Relaxed structures from a DFT study of these cases:
- the reaction O-H* + Ru(cymene)(chd) → O-Ru(chd)(cymene·H)* (Ru(cymene)(chd) = (1,3-cyclohexadiene)(p-cymene)ruthenium) on methylated amorphous SiO2 (a model of SiOCH), with 2.8 Si-CH3 and 1.4 OH per nm²
- the reaction Ru(cymene)(chd) → Ru(cymene)* + chd (Ru(cymene)(chd) = (1,3-cyclohexadiene)(p-cymene)ruthenium) on methylated amorphous SiO2 (a model of SiOCH), with 2.8 Si-CH3 and 1.4 OH per nm²
- (1,3-cyclohexadiene)(p-cymene)ruthenium adsorbed on methylated amorphous SiO2 (a model of SiOCH), with 2.8 Si-CH3 and 1.4 OH per nm²
- the reaction O-H* + Ru(cymene)(chd) → O-Ru(cymene)(chd·H)* (Ru(cymene)(chd) = (1,3-cyclohexadiene)(p-cymene)ruthenium) on methylated amorphous SiO2 (a model of SiOCH), with 2.8 Si-CH3 and 1.4 OH per nm²

They can include metastable forms and reference structures, such as a clean host or a free molecule. Learned potentials proposed many of the starting structures, and made any amorphous part.

A slab (C4H20O56Si29), relaxed in r2SCAN+rVV10 with the first 34 atoms held:
109
Lattice="12.0481 0 0 -0.1842 12.0409 0 0 0 35" pbc="T T F"
H 6.495 8.504 6
H 1.397 2.37 6.221
H 5.891 4.253 6.189
H 11.44 11.547 6.236
O 0.269 11.59 6.618
O 0.771 2.226 6.933
O 8.161 3.645 7.092
H 10.634 4.226 7.212
Si 6.606 3.958 7.436
Si 6.571 8.685 7.449
Si 0.771 0.764 7.654
O 7.192 10.182 7.744
H 2.94 4.14 7.884
Si 9.444 3.98 8.027
O 5.941 2.668 8.148
O 7.549 7.546 8.092
O 5.076 8.57 8.086
O 2.237 0.405 8.21
O 6.488 5.182 8.481
O 9.145 0.083 8.704
O 11.695 0.874 8.784
O 9.067 5.368 8.81
O 3.884 10.753 8.875
O 9.703 2.679 8.951
Si 7.654 6.183 8.968
Si 7.948 10.878 9
Si 3.326 0.06 9.346
Si 10.2 1.178 9.301
Si 4.285 9.267 9.312
O 8.806 9.659 9.647
O 2.968 8.441 9.835
O 6.863 11.426 10.101
O 5.329 9.28 10.562
O 2.308 11.819 10.685
Si 3.013 4.297 9.332
O 3.006 5.891 9.472
O 4.473 1.164 9.663
Si 5.367 2.516 9.67
O 4.382 3.745 9.99
O 1.8 3.594 10.15
O 7.306 6.466 10.516
Si 2.848 7.024 10.582
O 6.539 2.632 10.808
O 10.325 1.085 10.903
Si 9.203 9.482 11.212
O 1.408 6.795 11.296
O 10.682 10.028 11.474
O 11.729 3.254 11.553
O 4.136 7.032 11.582
Si 1.301 3.314 11.669
O 9.019 7.97 11.721
Si 7.093 11.467 11.715
Si 10.47 2.324 11.935
O 9.045 3.151 11.879
Si 4.968 8.402 11.918
Si 7.578 2.414 12.037
Si 7.673 7.093 11.952
Si 2.009 0.294 12.132
O 7.93 0.849 12.059
O 8.182 10.357 12.097
O 1.97 1.928 12.217
O 0.319 11.83 12.334
O 6.409 7.969 12.517
O 1.692 4.574 12.643
O 5.865 11.264 12.745
Si 1.162 6.119 12.758
Si 11.442 10.597 12.777
O 3.972 9.249 12.866
O 7.997 5.964 13.034
O 0.284 9.346 13.273
O 2.737 11.62 13.265
O 10.765 1.796 13.42
O 11.703 6.12 13.365
O 7.067 2.761 13.537
H 9.215 3.895 13.731
O 1.937 7.167 13.748
O 10.423 11.225 13.893
Si 3.355 10.28 13.957
Si 1.137 8.475 14.345
Si 5.963 11.249 14.412
Si 10.306 0.682 14.503
O 9.171 4.279 14.617
Si 8.502 5.771 14.574
H 7.043 9.115 14.733
H 8.274 10.37 14.713
O 8.763 1.003 14.821
O 6.213 0.733 14.926
Si 7.371 1.865 14.906
Si 11.3 6.482 14.942
O 2.258 9.507 14.881
O 4.53 10.711 14.949
O 9.709 6.811 14.951
C 7.271 10.132 15.056
H 6.23 5.469 15.436
O 0.058 7.859 15.379
C 7.106 6.047 15.733
H 6.831 7.104 15.719
H 11.395 4.181 15.813
O 11.112 0.864 15.894
H 11.957 0.426 16.002
H 0.869 5.056 16.074
C 11.828 5.143 16.084
H 7.254 10.158 16.148
C 7.25 2.767 16.496
H 6.346 3.372 16.55
H 8.116 3.394 16.69
H 7.366 5.788 16.759
H 11.53 5.381 17.108
H 7.186 2.008 17.279

A slab (C4H20O56Si29), relaxed in r2SCAN+rVV10 with the first 34 atoms held:
109
Lattice="12.0481 0 0 -0.1842 12.0409 0 0 0 35" pbc="T T F"
H 6.495 8.504 6
H 1.397 2.37 6.221
H 5.891 4.253 6.189
H 11.44 11.547 6.236
O 0.269 11.59 6.618
O 0.771 2.226 6.933
O 8.161 3.645 7.092
H 10.634 4.226 7.212
Si 6.606 3.958 7.436
Si 6.571 8.685 7.449
Si 0.771 0.764 7.654
O 7.192 10.182 7.744
H 2.94 4.14 7.884
Si 9.444 3.98 8.027
O 5.941 2.668 8.148
O 7.549 7.546 8.092
O 5.076 8.57 8.086
O 2.237 0.405 8.21
O 6.488 5.182 8.481
O 9.145 0.083 8.704
O 11.695 0.874 8.784
O 9.067 5.368 8.81
O 3.884 10.753 8.875
O 9.703 2.679 8.951
Si 7.654 6.183 8.968
Si 7.948 10.878 9
Si 3.326 0.06 9.346
Si 10.2 1.178 9.301
Si 4.285 9.267 9.312
O 8.806 9.659 9.647
O 2.968 8.441 9.835
O 6.863 11.426 10.101
O 5.329 9.28 10.562
O 2.308 11.819 10.685
Si 3.015 4.299 9.331
O 3.012 5.893 9.468
O 4.473 1.163 9.662
Si 5.366 2.514 9.669
O 4.383 3.745 9.99
O 1.802 3.599 10.151
O 7.307 6.462 10.517
Si 2.85 7.024 10.58
O 6.536 2.624 10.809
O 10.324 1.087 10.904
Si 9.205 9.481 11.211
O 1.408 6.793 11.289
O 11.726 3.261 11.542
O 10.684 10.024 11.476
O 4.136 7.032 11.583
Si 1.298 3.315 11.667
O 9.019 7.968 11.719
Si 7.094 11.466 11.714
Si 10.465 2.334 11.926
O 9.039 3.156 11.868
Si 4.968 8.402 11.919
Si 7.577 2.411 12.036
Si 7.675 7.092 11.952
Si 2.006 0.293 12.134
O 7.933 0.846 12.068
O 8.18 10.353 12.095
O 1.965 1.928 12.213
O 0.316 11.83 12.334
O 6.409 7.964 12.517
O 1.684 4.575 12.644
O 5.864 11.261 12.741
Si 1.157 6.123 12.752
Si 11.435 10.602 12.783
O 3.976 9.248 12.869
O 8.005 5.964 13.036
O 0.271 9.351 13.292
O 2.74 11.616 13.259
O 10.755 1.819 13.417
O 11.695 6.128 13.355
O 7.072 2.762 13.537
H 9.201 3.884 13.747
O 1.929 7.171 13.742
O 10.393 11.236 13.871
Si 3.354 10.28 13.959
Si 1.135 8.479 14.352
Si 5.966 11.243 14.407
Si 10.319 0.687 14.491
O 9.162 4.275 14.631
Si 8.499 5.772 14.577
H 7.064 9.114 14.708
H 8.279 10.382 14.717
O 6.23 0.725 14.922
O 8.784 1.034 14.853
Si 7.374 1.869 14.907
Si 11.303 6.482 14.934
O 2.266 9.498 14.882
O 4.533 10.712 14.949
O 9.711 6.801 14.962
C 7.276 10.129 15.047
H 6.222 5.479 15.426
O 0.063 7.848 15.387
H 11.392 4.173 15.744
C 7.095 6.059 15.727
H 6.821 7.115 15.699
O 11.26 0.75 15.806
H 0.879 5.022 16.021
C 11.838 5.118 16.05
H 7.248 10.139 16.139
H 11.201 1.524 16.368
C 7.21 2.777 16.493
H 6.296 3.37 16.521
H 8.057 3.422 16.708
H 7.344 5.81 16.759
H 11.551 5.329 17.083
H 7.132 2.022 17.279

A slab (C14H34O56RuSi29), relaxed in r2SCAN+rVV10 with the first 34 atoms held:
134
Lattice="12.0481 0 0 -0.1842 12.0409 0 0 0 35" pbc="T T F"
H 6.495 8.504 6
H 1.397 2.37 6.221
H 5.891 4.253 6.189
H 11.44 11.547 6.236
O 0.269 11.591 6.618
O 0.771 2.226 6.933
O 8.161 3.645 7.092
H 10.633 4.226 7.212
Si 6.606 3.958 7.436
Si 6.571 8.685 7.449
Si 0.771 0.764 7.654
O 7.192 10.182 7.743
H 2.94 4.14 7.884
Si 9.444 3.98 8.027
O 5.941 2.668 8.147
O 7.549 7.546 8.092
O 5.076 8.57 8.086
O 2.237 0.405 8.21
O 6.488 5.182 8.481
O 9.145 0.083 8.704
O 11.695 0.874 8.784
O 9.067 5.368 8.81
O 3.884 10.753 8.875
O 9.703 2.679 8.951
Si 7.654 6.183 8.968
Si 7.948 10.878 9.001
Si 3.326 0.06 9.346
Si 10.2 1.178 9.301
Si 4.285 9.267 9.312
O 8.806 9.659 9.647
O 2.968 8.441 9.835
O 6.863 11.426 10.101
O 5.329 9.28 10.562
O 2.308 11.819 10.685
Si 2.995 4.298 9.326
O 2.988 5.891 9.477
O 4.475 1.162 9.662
Si 5.356 2.522 9.667
O 4.359 3.741 9.989
O 1.765 3.59 10.114
O 7.315 6.465 10.519
Si 2.84 7.027 10.585
O 6.527 2.659 10.8
O 10.326 1.086 10.905
Si 9.216 9.491 11.215
O 1.399 6.815 11.302
O 10.691 10.041 11.505
Si 1.288 3.313 11.639
O 11.716 3.25 11.566
O 4.136 7.032 11.579
O 9.026 7.977 11.721
Si 7.108 11.481 11.706
Si 10.452 2.325 11.942
O 9.036 3.168 11.866
Si 4.979 8.393 11.914
O 7.926 0.871 12.023
Si 7.57 2.435 12.022
Si 7.683 7.097 11.954
Si 2.023 0.302 12.135
O 8.193 10.372 12.097
O 1.97 1.931 12.173
O 0.346 11.823 12.388
O 6.421 7.978 12.512
O 1.696 4.577 12.594
O 5.883 11.28 12.745
Si 1.169 6.116 12.758
Si 11.442 10.605 12.823
O 4.015 9.233 12.898
O 7.98 5.977 13.052
O 2.794 11.607 13.233
O 0.267 9.342 13.327
O 10.713 1.803 13.436
O 11.728 6.087 13.399
O 7.053 2.765 13.523
H 4.008 3.569 13.634
O 1.951 7.164 13.742
H 9.224 3.939 13.761
O 10.42 11.243 13.926
Si 3.354 10.256 13.96
H 4.28 5.274 14.065
Si 1.143 8.454 14.368
Si 5.981 11.264 14.397
Si 10.237 0.693 14.524
C 4.22 4.252 14.457
O 9.139 4.311 14.648
Si 8.502 5.818 14.592
O 8.649 0.914 14.728
H 1.316 2.151 14.731
H 8.264 10.327 14.702
H 6.976 9.133 14.813
O 6.118 0.77 14.925
Si 7.337 1.878 14.892
H 5.2 3.979 14.85
O 9.724 6.861 14.901
O 2.281 9.477 14.888
O 4.525 10.762 14.946
Si 11.297 6.466 14.966
H 2.201 4.418 15.095
C 7.262 10.153 15.081
Ru 3.777 0.963 15.349
O 0.095 7.815 15.416
C 3.158 4.139 15.547
C 1.954 1.854 15.561
H 6.241 5.671 15.568
H 11.552 4.129 15.711
H 1.106 11.809 15.712
C 7.184 6.15 15.823
H 7.011 7.226 15.882
O 10.894 0.949 15.965
H 11.855 0.968 16.077
C 2.98 2.718 16.058
C 1.908 0.537 16.183
C 11.683 5.116 16.154
H 7.268 10.233 16.17
H 3.425 6.15 16.322
C 7.34 2.755 16.497
H 0.657 5.207 16.522
H 6.594 3.546 16.551
H 8.321 3.175 16.705
C 3.441 5.119 16.686
H 7.489 5.818 16.817
H 11.017 5.178 17.018
C 3.771 2.08 17.112
H 4.426 4.937 17.123
H 7.098 2.016 17.264
H 4.65 2.621 17.452
H 2.71 5.022 17.491
C 2.135 0.41 17.638
H 1.226 10.477 18.028
C 3.102 1.222 18.106
C 1.138 11.49 18.436
H 0.073 11.745 18.404
H 3.376 1.256 19.156
H 1.454 11.468 19.48
